Relaxed crystal structures

MgB2N2 (R-3m), relaxed in r2SCAN:
{"group": "R-3m", "cell": {"a": 2.657, "c": 17.707}, "sites": [["Mg", "3a", 0, 0, 0], ["N", "6c", 0, 0, 0.2501], ["B", "6c", 0, 0, 0.4514]]}

BeB2N2 (R-3m), relaxed in r2SCAN:
{"group": "R-3m", "cell": {"a": 2.534, "c": 16.466}, "sites": [["Be", "3a", 0, 0, 0], ["N", "6c", 0, 0, 0.2586], ["B", "6c", 0, 0, 0.4474]]}

Be4SiN4 (P63mc), relaxed in r2SCAN:
{"group": "P6_3mc", "cell": {"a": 2.858, "c": 19.108}, "sites": [["N", "2a", 0, 0, 0], ["Be", "2b", "1/3", "2/3", 0.0337], ["N", "2b", "1/3", "2/3", 0.1282], ["Si", "2a", 0, 0, 0.1643], ["N", "2a", 0, 0, 0.2508], ["Be", "2b", "1/3", "2/3", 0.2802], ["N", "2b", "1/3", "2/3", 0.3698], ["Be", "2a", 0, 0, 0.3632], ["Be", "2b", "1/3", "2/3", 0.4549]]}

Be4SiN4 (Cm), relaxed in r2SCAN:
{"group": "Cm", "cell": {"a": 4.946, "b": 8.563, "c": 9.681, "beta": 99.71}, "sites": [["N", "2a", 0, 0, 0], ["N", "4b", 0.0025, 0.3347, -0.0044], ["Be", "2a", 0.3667, 0, 0.0779], ["Be", "4b", 0.3588, 0.3356, 0.0777], ["N", "2a", 0.4165, 0, 0.2564], ["N", "4b", 0.4218, 0.3312, 0.2563], ["Be", "2a", 0.7787, 0, 0.3241], ["Si", "4b", 0.773, 0.3328, 0.3178], ["N", "2a", 0.838, 0, 0.507], ["N", "4b", 0.8367, 0.3347, 0.4991], ["Si", "2a", 0.525, 0, 0.5577], ["Be", "4b", 0.5214, 0.3345, 0.5614], ["N", "2a", 0.5817, 0, 0.7406], ["N", "4b", 0.5863, 0.3327, 0.7463], ["Be", "2a", 0.9269, 0, 0.7328], ["Be", "4b", 0.9175, 0.3285, 0.7566], ["Be", "2a", 0.6485, 0, 0.9193], ["Be", "4b", 0.6395, 0.3369, 0.92]]}

Be4SiN4 (P-43m), relaxed in r2SCAN:
{"group": "P-43m", "cell": {"a": 4.027}, "sites": [["Si", "1a", 0, 0, 0], ["Be", "1b", 0.5, 0.5, 0.5], ["Be", "3c", 0, 0.5, 0.5], ["N", "4e", 0.2562, 0.2562, 0.2562]]}

Be3N2 (Pn-3m), relaxed in r2SCAN:
{"group": "Pn-3m", "origin": 1, "cell": {"a": 4.051}, "sites": [["Be", "6d", 0, 0.5, 0.5], ["N", "4b", 0.25, 0.25, 0.25]]}

Be4SiN4 (Pmm2), relaxed in r2SCAN:
{"group": "Pmm2", "cell": {"a": 2.842, "b": 5.679, "c": 4.127}, "sites": [["Si", "1a", 0, 0, 0], ["Be", "1b", 0, 0.5, 0.0352], ["Be", "1b", 0, 0.5, 0.5359], ["Be", "2h", 0.5, 0.2281, 0.5144], ["N", "1c", 0.5, 0, 0.247], ["N", "1d", 0.5, 0.5, 0.3051], ["N", "2g", 0, 0.2517, 0.7603]]}

Be4SiN4 (Pmma), relaxed in r2SCAN:
{"group": "Pmma", "cell": {"a": 11.374, "b": 2.824, "c": 4.118}, "sites": [["Si", "2e", 0.25, 0, 0.6951], ["N", "2f", 0.25, 0.5, 0.9451], ["N", "2b", 0, 0.5, 0], ["N", "4i", 0.1235, 0, 0.4565], ["Be", "4j", 0.1331, 0.5, 0.2108], ["Be", "4i", 0.9843, 0, 0.2511]]}

Be4SiN4 (P2/m), relaxed in r2SCAN:
{"group": "P2/m", "cell": {"a": 4.891, "b": 2.84, "c": 4.654, "beta": 95.59}, "sites": [["Si", "1a", 0, 0, 0], ["N", "2m", 0.2946, 0, 0.2878], ["N", "2n", 0.8386, 0.5, 0.2273], ["Be", "2m", 0.3723, 0, 0.705], ["Be", "2n", 0.8269, 0.5, 0.6069]]}

Be23Si5N22 (Pmm2), relaxed in r2SCAN:
{"group": "Pmm2", "cell": {"a": 2.822, "b": 31.294, "c": 4.122}, "sites": [["Si", "1a", 0, 0, 0.695], ["N", "1c", 0.5, 0, 0.945], ["N", "2g", 0, 0.046, 0.4564], ["Be", "2h", 0.5, 0.0425, 0.2107], ["N", "2h", 0.5, 0.0908, 0], ["Be", "2g", 0, 0.0966, 0.2511], ["Be", "2g", 0, 0.0851, 0.7489], ["N", "2g", 0, 0.1357, 0.5436], ["Be", "2h", 0.5, 0.1392, 0.7892], ["Si", "2g", 0, 0.1817, 0.305], ["N", "2h", 0.5, 0.1817, 0.055], ["N", "2g", 0, 0.2277, 0.5435], ["Be", "2h", 0.5, 0.2242, 0.7892], ["N", "2h", 0.5, 0.2725, -0.0001], ["Be", "2g", 0, 0.2668, 0.251], ["Be", "2g", 0, 0.2782, 0.7488], ["N", "2g", 0, 0.3174, 0.4562], ["Be", "2h", 0.5, 0.3209, 0.2105], ["Si", "2g", 0, 0.3634, 0.6948], ["N", "2h", 0.5, 0.3634, 0.9449], ["N", "2g", 0, 0.4094, 0.4562], ["Be", "2h", 0.5, 0.406, 0.2109], ["N", "2h", 0.5, 0.4541, -0.0009], ["Be", "2g", 0, 0.4612, 0.2509], ["Be", "2g", 0, 0.4479, 0.7493], ["Be", "1d", 0.5, 0.5, 0.7692], ["N", "1b", 0, 0.5, 0.5405]]}

Be23Si5N22 (Pm), relaxed in r2SCAN:
{"group": "Pm", "cell": {"a": 4.946, "b": 2.857, "c": 26.211, "beta": 93.64}, "sites": [["N", "1a", 0, 0, 0], ["N", "1b", 0.4971, 0.5, 0], ["Be", "1a", 0.6717, 0, 0.0334], ["Be", "1b", 0.1783, 0.5, 0.0312], ["N", "1a", 0.6969, 0, 0.0956], ["N", "1b", 0.1953, 0.5, 0.0951], ["Si", "1a", 0.0311, 0, 0.1162], ["Be", "1b", 0.5417, 0.5, 0.1153], ["N", "1a", 0.0554, 0, 0.184], ["N", "1b", 0.5564, 0.5, 0.1854], ["Si", "1a", 0.7284, 0, 0.2052], ["Be", "1b", 0.232, 0.5, 0.205], ["N", "1a", 0.7596, 0, 0.2732], ["N", "1b", 0.2571, 0.5, 0.2745], ["Si", "1a", 0.0987, 0, 0.2947], ["Be", "1b", 0.5971, 0.5, 0.294], ["N", "1a", 0.1145, 0, 0.3626], ["N", "1b", 0.6181, 0.5, 0.3637], ["Si", "1a", 0.7893, 0, 0.3841], ["Be", "1b", 0.2918, 0.5, 0.3831], ["N", "1a", 0.8212, 0, 0.4521], ["N", "1b", 0.3185, 0.5, 0.4524], ["Si", "1a", 0.1615, 0, 0.4727], ["Be", "1b", 0.6578, 0.5, 0.474], ["N", "1a", 0.1763, 0, 0.54], ["N", "1b", 0.6788, 0.5, 0.5416], ["Be", "1a", 0.8353, 0, 0.5427], ["Be", "1b", 0.3549, 0.5, 0.5503], ["Be", "1a", 0.1913, 0, 0.6059], ["Be", "1b", 0.7084, 0.5, 0.6049], ["N", "1a", 0.8766, 0, 0.6325], ["N", "1b", 0.3721, 0.5, 0.6289], ["Be", "1a", 0.5541, 0, 0.6629], ["Be", "1b", 0.0506, 0.5, 0.6642], ["N", "1a", 0.5723, 0, 0.7252], ["N", "1b", 0.0735, 0.5, 0.726], ["Be", "1a", 0.9082, 0, 0.7312], ["Be", "1b", 0.4086, 0.5, 0.7323], ["Be", "1a", 0.5956, 0, 0.79], ["Be", "1b", 0.0937, 0.5, 0.7901], ["N", "1a", 0.9362, 0, 0.8156], ["N", "1b", 0.4368, 0.5, 0.8151], ["Be", "1a", 0.2804, 0, 0.8479], ["Be", "1b", 0.781, 0.5, 0.8483], ["N", "1a", 0.3018, 0, 0.91], ["N", "1b", 0.8016, 0.5, 0.9104], ["Be", "1a", 0.9704, 0, 0.9166], ["Be", "1b", 0.4703, 0.5, 0.9162], ["Be", "1a", 0.3243, 0, 0.9742], ["Be", "1b", 0.8219, 0.5, 0.9749]]}
